Relaxed surfaces of GeMgAl2N4 (Pmn21)

Miller indices refer to the conventional cell with roughly a = 6.4 Å, b = 5.4 Å, c = 5.1 Å. A slab's termination, or an adsorbate's site, needn't be the most stable one. Unless it was free, the lattice is the bulk crystal's, which may come from another functional.

A (110) slab (20 Al, 10 Ge, 10 Mg and 40 N atoms), relaxed in r2SCAN with the first 32 atoms held:
80
Lattice="5.0778 0 0 0 8.395 0 0 0 34.3434" pbc="T T F"
N 0.67 0.402 13.246
Ge 2.537 0.478 13.334
N 3.197 7.162 13.607
Al 0.006 7.093 13.717
Al 2.545 3.492 14.417
N 0.658 3.612 14.366
N 3.007 1.655 14.716
Mg 0.045 1.685 14.751
Mg 2.584 6.477 15.449
N 0.468 6.506 15.483
N 3.197 4.549 15.833
Al 0.006 4.669 15.782
Al 2.545 1.068 16.482
N 0.658 0.999 16.592
Ge 5.075 7.684 16.865
N 3.209 7.759 16.953
N 0.67 3.934 17.39
Ge 2.537 4.009 17.478
N 3.197 2.298 17.751
Al 0.006 2.229 17.861
N 0.658 7.143 18.51
Al 2.545 7.023 18.561
Mg 0.045 5.216 18.895
N 3.007 5.186 18.86
N 0.468 1.642 19.627
Mg 2.584 1.613 19.593
Al 0.006 8.2 19.926
N 3.197 8.081 19.977
Al 2.545 4.599 20.626
N 0.658 4.53 20.737
Ge 5.075 2.82 21.009
N 3.209 2.895 21.098
Mg 2.524 7.727 7.183
N 0.523 7.791 7.231
N 3.217 5.908 7.547
Al 4.972 6.173 7.716
N 0.673 2.317 8.299
Ge 0.039 0.606 8.508
Al 2.447 2.291 8.505
N 3.23 0.655 8.628
N 0.676 5.239 9.099
Ge 2.541 5.339 9.122
Al 0.004 3.54 9.525
N 3.199 3.622 9.472
N 0.661 0.078 10.219
Al 2.545 8.307 10.279
Mg 0.053 6.542 10.627
N 3.005 6.486 10.574
N 0.464 2.978 11.329
Mg 2.583 2.957 11.348
Al 0.012 1.134 11.625
N 3.196 1.013 11.675
Al 2.546 5.929 12.338
N 0.661 5.859 12.458
Ge 0.001 4.149 12.718
N 3.213 4.231 12.82
N 0.675 7.461 21.524
Ge 2.539 7.543 21.626
N 3.2 5.834 21.886
Al 0.007 5.764 22.005
Al 2.551 2.164 22.718
N 0.657 2.285 22.668
Mg 0.045 0.34 22.995
N 3.003 0.319 23.015
Mg 2.592 5.15 23.716
N 0.466 5.207 23.769
N 3.2 3.22 24.124
Al 0.006 3.385 24.064
Al 2.543 8.152 24.818
N 0.66 8.07 24.871
Ge 0.002 6.353 25.221
N 3.215 6.454 25.244
N 0.691 2.642 25.715
Al 4.986 1.006 25.838
Ge 2.577 2.692 25.835
N 3.212 0.98 26.044
Al 2.433 5.519 26.627
N 0.678 5.784 26.796
N 3.062 3.901 27.113
Mg 5.063 3.965 27.161
